Relaxed surfaces of Cs35Au36 (Pmm2)

Miller indices refer to the conventional cell with roughly a = 15.1 Å, b = 15.1 Å, c = 12.6 Å. A slab's termination, or an adsorbate's site, needn't be the most stable one. Unless it was free, the lattice is the bulk crystal's, which may come from another functional.

A (001) slab (36 Au and 35 Cs atoms), relaxed in r2SCAN with the first 35 atoms held:
71
Lattice="14.9818 0 0 0 15.1964 0 0 0 26.4219" pbc="T T F"
Au 7.491 2.507 10.739
Au 2.523 2.662 10.724
Au 12.458 2.662 10.724
Au 2.507 7.598 10.739
Au 7.491 7.598 10.727
Au 12.475 7.598 10.739
Au 2.523 12.534 10.724
Au 12.458 12.534 10.724
Au 7.491 12.69 10.739
Cs 4.914 0 11.791
Cs 10.068 0 11.791
Cs 0 5.104 11.842
Cs 5.012 5.069 11.813
Cs 9.969 5.069 11.813
Cs 0 10.093 11.842
Cs 5.012 10.128 11.813
Cs 9.969 10.128 11.813
Cs 2.373 2.43 14.47
Cs 12.608 2.43 14.47
Cs 7.491 2.512 14.517
Cs 2.508 7.598 14.521
Cs 7.491 7.598 14.522
Cs 12.474 7.598 14.521
Cs 7.491 12.685 14.517
Cs 2.373 12.766 14.47
Cs 12.608 12.766 14.47
Au 4.966 0 15.595
Au 10.016 0 15.595
Au 4.986 5.042 15.573
Au 9.995 5.042 15.573
Au 0 5.064 15.597
Au 0 10.133 15.597
Au 4.986 10.154 15.573
Au 9.995 10.154 15.573
Au 0 0 15.894
Cs 7.491 0 8.165
Cs 7.491 5.048 8.19
Cs 2.49 5.077 8.172
Cs 12.492 5.077 8.172
Cs 2.49 10.12 8.172
Cs 7.491 10.149 8.19
Cs 12.492 10.12 8.172
Cs 2.338 0 8.428
Cs 12.643 0 8.428
Au 5.002 2.539 9.283
Au 9.979 2.539 9.283
Au 0 7.598 9.278
Au 4.997 7.598 9.27
Au 9.985 7.598 9.27
Au 5.002 12.658 9.283
Au 9.979 12.658 9.283
Au 0 2.621 9.425
Au 0 12.575 9.425
Au 2.498 5.043 17.04
Au 12.483 5.043 17.04
Au 7.491 5.073 17.043
Au 7.491 10.123 17.043
Au 2.498 10.154 17.04
Au 12.483 10.154 17.04
Au 7.491 0 17.056
Au 2.542 0 17.168
Au 12.439 0 17.168
Cs 5.002 2.537 18.132
Cs 9.98 2.537 18.132
Cs 0 7.598 18.113
Cs 4.985 7.598 18.105
Cs 9.997 7.598 18.105
Cs 5.002 12.659 18.132
Cs 9.98 12.659 18.132
Cs 0 2.583 18.238
Cs 0 12.613 18.238

A (001) slab (36 Au and 35 Cs atoms), relaxed in r2SCAN with the first 36 atoms held:
71
Lattice="14.9818 0 0 0 15.1964 0 0 0 26.3915" pbc="T T F"
Au 7.491 0 10.767
Au 2.499 5.045 10.754
Au 12.483 5.045 10.754
Au 7.491 5.067 10.766
Au 7.491 10.13 10.766
Au 2.499 10.151 10.754
Au 12.483 10.151 10.754
Au 2.535 0 10.893
Au 12.447 0 10.893
Cs 0 7.598 11.828
Cs 4.989 7.598 11.819
Cs 9.993 7.598 11.819
Cs 4.988 2.524 11.855
Cs 9.993 2.524 11.855
Cs 4.988 12.673 11.855
Cs 9.993 12.673 11.855
Cs 0 2.586 11.952
Cs 0 12.61 11.952
Cs 7.491 0 14.55
Cs 2.502 5.085 14.554
Cs 7.491 5.052 14.559
Cs 12.479 5.085 14.554
Cs 2.502 10.112 14.554
Cs 7.491 10.144 14.559
Cs 12.479 10.112 14.554
Cs 2.359 0 14.762
Cs 12.623 0 14.762
Au 5.003 2.538 15.633
Au 9.979 2.538 15.633
Au 0 7.598 15.62
Au 5 7.598 15.615
Au 9.982 7.598 15.615
Au 5.003 12.658 15.633
Au 9.979 12.658 15.633
Au 0 2.618 15.753
Au 0 12.578 15.753
Cs 7.491 2.528 8.228
Cs 2.496 7.598 8.218
Cs 7.491 7.598 8.215
Cs 12.485 7.598 8.218
Cs 7.491 12.669 8.228
Cs 2.477 2.493 8.271
Cs 12.505 2.493 8.271
Cs 2.477 12.703 8.271
Cs 12.505 12.703 8.271
Au 4.983 0 9.295
Au 9.999 0 9.295
Au 0 5.057 9.282
Au 4.995 5.057 9.271
Au 9.987 5.057 9.271
Au 0 10.139 9.282
Au 4.995 10.139 9.271
Au 9.987 10.139 9.271
Au 0 0 9.436
Au 2.528 2.7 17.02
Au 12.454 2.7 17.02
Au 2.528 12.496 17.02
Au 12.454 12.496 17.02
Au 7.491 2.508 17.079
Au 2.5 7.598 17.085
Au 7.491 7.598 17.07
Au 12.482 7.598 17.085
Au 7.491 12.688 17.079
Cs 4.847 0 18.176
Cs 10.135 0 18.176
Cs 5.016 5.079 18.192
Cs 9.966 5.079 18.192
Cs 5.016 10.118 18.192
Cs 9.966 10.118 18.192
Cs 0 5.072 18.263
Cs 0 10.124 18.263

A (010) slab (36 Au and 35 Cs atoms), relaxed in r2SCAN with the first 24 atoms held:
71
Lattice="12.6392 0 0 0 15.1964 0 0 0 29.0027" pbc="T T F"
Cs 1.764 0 13.104
Au 5.568 0 13.156
Cs 8.108 2.524 13.178
Au 11.886 2.538 13.193
Au 5.547 5.042 13.176
Cs 1.787 5.069 13.202
Cs 8.072 7.598 13.179
Au 11.868 7.598 13.19
Cs 1.787 10.128 13.202
Au 5.547 10.154 13.176
Cs 8.108 12.673 13.178
Au 11.886 12.658 13.193
Au 7.02 0 15.681
Cs 10.803 0 15.681
Au 0.713 2.507 15.681
Cs 4.491 2.512 15.681
Au 7.019 5.067 15.681
Cs 10.812 5.052 15.681
Au 0.701 7.598 15.681
Cs 4.496 7.598 15.681
Au 7.019 10.13 15.681
Cs 10.812 10.144 15.681
Au 0.713 12.69 15.681
Cs 4.491 12.685 15.681
Cs 7.966 2.717 7.902
Cs 1.494 5.044 7.925
Cs 1.494 10.152 7.925
Cs 7.966 12.479 7.902
Cs 7.827 7.598 8.004
Au 5.876 0 8.299
Au 5.268 5.12 8.39
Au 11.584 7.598 8.434
Au 5.268 10.076 8.39
Au 11.543 2.77 8.492
Au 11.543 12.427 8.492
Cs 10.936 0 10.484
Cs 4.402 2.417 10.486
Cs 4.402 12.779 10.486
Au 0.673 2.7 10.744
Au 6.996 5.069 10.699
Au 0.713 7.598 10.708
Cs 4.393 7.598 10.734
Au 6.996 10.128 10.699
Au 0.673 12.497 10.744
Au 7.151 0 10.789
Cs 10.695 5.135 10.805
Cs 10.695 10.061 10.805
Cs 1.845 0 18.13
Cs 8.159 2.531 18.121
Cs 1.841 5.061 18.118
Cs 8.159 7.598 18.12
Cs 1.841 10.136 18.118
Cs 8.159 12.665 18.121
Au 5.545 0 18.196
Au 11.869 2.532 18.182
Au 5.54 5.062 18.18
Au 11.863 7.598 18.177
Au 5.54 10.134 18.18
Au 11.869 12.664 18.182
Au 1.033 7.598 20.449
Au 7.369 0 20.465
Au 1.039 2.537 20.462
Au 7.354 5.065 20.454
Au 7.354 10.131 20.454
Au 1.039 12.66 20.462
Cs 11.123 0 20.848
Cs 4.798 2.531 20.849
Cs 11.114 5.064 20.844
Cs 4.793 7.598 20.841
Cs 11.114 10.132 20.844
Cs 4.798 12.666 20.849

A (110) slab (36 Au and 35 Cs atoms), relaxed in r2SCAN with the first 24 atoms held:
71
Lattice="12.6392 0 0 0 21.3398 0 0 0 25.4411" pbc="T T F"
Cs 4.443 10.886 11.659
Cs 1.787 0.213 11.803
Au 5.547 0.214 11.84
Au 0.713 3.778 11.837
Cs 4.491 3.774 11.833
Au 5.568 7.335 11.799
Cs 1.764 7.372 11.762
Au 5.57 14.428 11.817
Cs 1.816 14.456 11.845
Au 0.713 17.993 11.811
Cs 4.495 17.993 11.811
Au 0.697 10.946 11.928
Cs 8.108 2.009 13.607
Au 11.886 2.008 13.587
Au 7.02 5.563 13.597
Cs 10.803 5.563 13.597
Cs 8.108 9.117 13.587
Au 11.886 9.117 13.607
Au 7.008 12.66 13.584
Cs 10.807 12.686 13.614
Cs 8.082 16.233 13.597
Au 11.874 16.233 13.597
Au 7.008 19.805 13.609
Cs 10.807 19.779 13.579
Cs 4.62 0.247 8.141
Cs 1.728 3.742 8.141
Cs 4.537 7.62 8.09
Cs 4.48 14.287 8.147
Cs 1.672 18.032 8.101
Au 0.972 7.055 8.431
Au 0.925 0.153 8.462
Au 5.37 3.751 8.48
Au 5.847 10.916 8.456
Au 0.83 14.531 8.516
Au 5.34 17.921 8.457
Cs 11.079 9.188 9.634
Cs 8.118 5.534 9.944
Cs 10.809 1.961 9.959
Au 7.021 16.161 10.044
Cs 10.798 16.212 9.987
Cs 8.076 19.719 9.977
Au 7.058 1.948 10.073
Au 11.845 5.476 10.084
Au 7.201 9.031 10.123
Cs 8.29 12.678 10.064
Au 12.1 12.665 10.116
Au 11.846 19.742 10.06
Au 5.501 10.906 15.313
Au 0.728 0.245 15.357
Cs 4.474 0.263 15.443
Cs 1.766 3.819 15.438
Au 5.514 3.8 15.371
Au 0.697 7.358 15.365
Cs 4.466 7.376 15.378
Au 0.723 14.479 15.384
Cs 4.477 14.472 15.412
Cs 1.767 18.042 15.43
Au 5.509 18.027 15.363
Cs 1.777 10.921 15.488
Au 7.199 9.132 16.946
Au 11.65 19.798 16.949
Au 7.234 2.014 16.964
Au 11.645 5.571 16.973
Au 11.645 12.686 16.973
Au 7.221 16.237 16.956
Cs 7.956 12.606 17.237
Cs 10.911 1.947 17.26
Cs 7.959 5.51 17.26
Cs 10.883 9.059 17.27
Cs 10.9 16.176 17.268
Cs 7.973 19.728 17.258

A (120) slab (72 Au and 70 Cs atoms), relaxed in r2SCAN with the first 94 atoms held:
142
Lattice="12.6392 0 0 0 33.8848 0 0 0 33.3665" pbc="T T F"
Cs 8.072 2.397 12.739
Au 11.868 2.402 12.729
Au 0.713 8.07 12.746
Cs 4.491 8.065 12.744
Cs 8.108 13.689 12.726
Au 11.886 13.695 12.745
Au 0.713 19.337 12.744
Cs 4.495 19.337 12.745
Cs 8.206 24.941 12.711
Au 12.006 24.913 12.697
Cs 4.443 30.49 12.8
Au 0.697 30.764 12.768
Cs 1.787 4.676 13.837
Au 5.547 15.948 13.838
Au 7.008 32.891 13.844
Au 5.547 4.689 13.872
Au 7.02 10.318 13.855
Cs 10.803 10.318 13.855
Cs 1.787 15.961 13.873
Au 7.008 21.631 13.866
Cs 10.807 21.594 13.851
Au 5.868 27.261 13.855
Cs 10.807 32.928 13.858
Au 0.697 23.757 14.941
Cs 4.443 24.032 14.909
Au 0.713 1.3 14.965
Cs 4.495 1.3 14.965
Cs 8.108 6.948 14.983
Au 11.886 6.942 14.964
Au 0.713 12.567 14.963
Cs 4.491 12.571 14.965
Cs 8.072 18.24 14.97
Au 11.868 18.235 14.98
Cs 8.206 29.58 14.998
Au 12.006 29.609 15.012
Cs 11.015 26.218 15.971
Au 7.008 3.586 16.101
Cs 10.807 3.552 16.081
Au 5.568 9.202 16.119
Cs 10.812 14.85 16.088
Au 7.019 14.863 16.095
Cs 1.787 20.498 16.109
Au 5.547 20.534 16.098
Au 7.147 26.14 16.129
Cs 1.816 31.839 16.111
Au 5.57 31.803 16.094
Cs 1.764 9.179 16.166
Au 0.697 5.734 17.133
Cs 4.443 28.391 17.058
Cs 8.082 0.191 17.214
Au 11.874 0.191 17.214
Cs 8.108 11.476 17.215
Au 11.886 11.495 17.209
Au 0.701 17.134 17.214
Cs 4.496 17.134 17.214
Cs 8.108 22.791 17.213
Au 11.886 22.772 17.22
Au 0.697 28.533 17.295
Cs 4.443 5.876 17.37
Cs 1.816 2.428 18.317
Au 5.57 2.464 18.335
Au 7.147 8.127 18.3
Au 5.547 13.734 18.33
Cs 1.787 13.769 18.319
Au 7.019 19.404 18.333
Cs 10.812 19.417 18.34
Cs 1.764 25.088 18.262
Au 5.568 25.065 18.309
Au 7.008 30.681 18.327
Cs 10.807 30.715 18.347
Cs 11.015 8.049 18.458
Cs 8.206 4.687 19.43
Au 12.006 4.658 19.416
Au 11.868 16.032 19.448
Cs 8.108 27.319 19.445
Cs 4.443 10.236 19.519
Au 0.697 10.51 19.487
Cs 8.072 16.028 19.458
Au 0.713 21.7 19.465
Cs 4.491 21.696 19.463
Au 11.886 27.326 19.464
Au 0.713 32.968 19.463
Cs 4.495 32.967 19.463
Cs 10.807 1.339 20.57
Au 7.008 1.376 20.585
Au 5.868 7.006 20.574
Au 7.008 12.637 20.562
Cs 10.807 12.674 20.577
Cs 1.787 18.307 20.555
Au 5.547 18.319 20.591
Au 7.02 23.949 20.574
Cs 10.803 23.949 20.574
Cs 1.787 29.591 20.592
Au 5.547 29.579 20.556
Cs 4.6 10.304 8.158
Cs 8.021 15.966 8.205
Au 1.092 10.117 8.562
Au 11.541 15.848 8.597
Cs 11.126 12.453 9.064
Cs 1.471 18.2 9.173
Cs 1.701 6.827 9.27
Au 7.197 12.539 9.439
Au 5.298 17.981 9.493
Au 5.378 6.98 9.569
Cs 7.836 20.502 10.307
Cs 4.623 3.521 10.375
Cs 8.142 9.117 10.438
Au 11.844 9.121 10.539
Cs 4.414 14.739 10.484
Au 0.746 14.855 10.594
Au 0.941 3.546 10.672
Au 11.582 20.311 10.673
Cs 1.631 22.779 11.316
Cs 1.633 0.106 11.412
Cs 10.823 5.731 11.558
Au 7.057 5.795 11.649
Au 5.562 11.397 11.569
Au 7.044 17.035 11.606
Cs 1.793 11.426 11.681
Cs 10.75 17.044 11.738
Au 5.314 0.168 11.809
Au 5.362 22.638 11.755
Au 0.948 15.015 21.515
Au 11.632 31.802 21.504
Cs 8.163 20.612 21.583
Au 11.881 20.59 21.697
Au 0.73 26.211 21.663
Cs 4.503 26.265 21.727
Cs 7.931 31.883 21.881
Cs 4.701 14.868 21.956
Au 7.341 17.331 22.638
Au 7.264 28.443 22.617
Au 5.526 22.849 22.767
Cs 1.841 22.939 22.857
Cs 11.095 17.14 23.011
Cs 10.938 28.473 22.965
Au 11.675 25.03 23.744
Au 1.002 19.657 23.799
Cs 7.995 25.148 24.062
Cs 4.811 19.475 24.156
Au 7.398 21.83 24.729
Cs 10.938 21.67 25.12
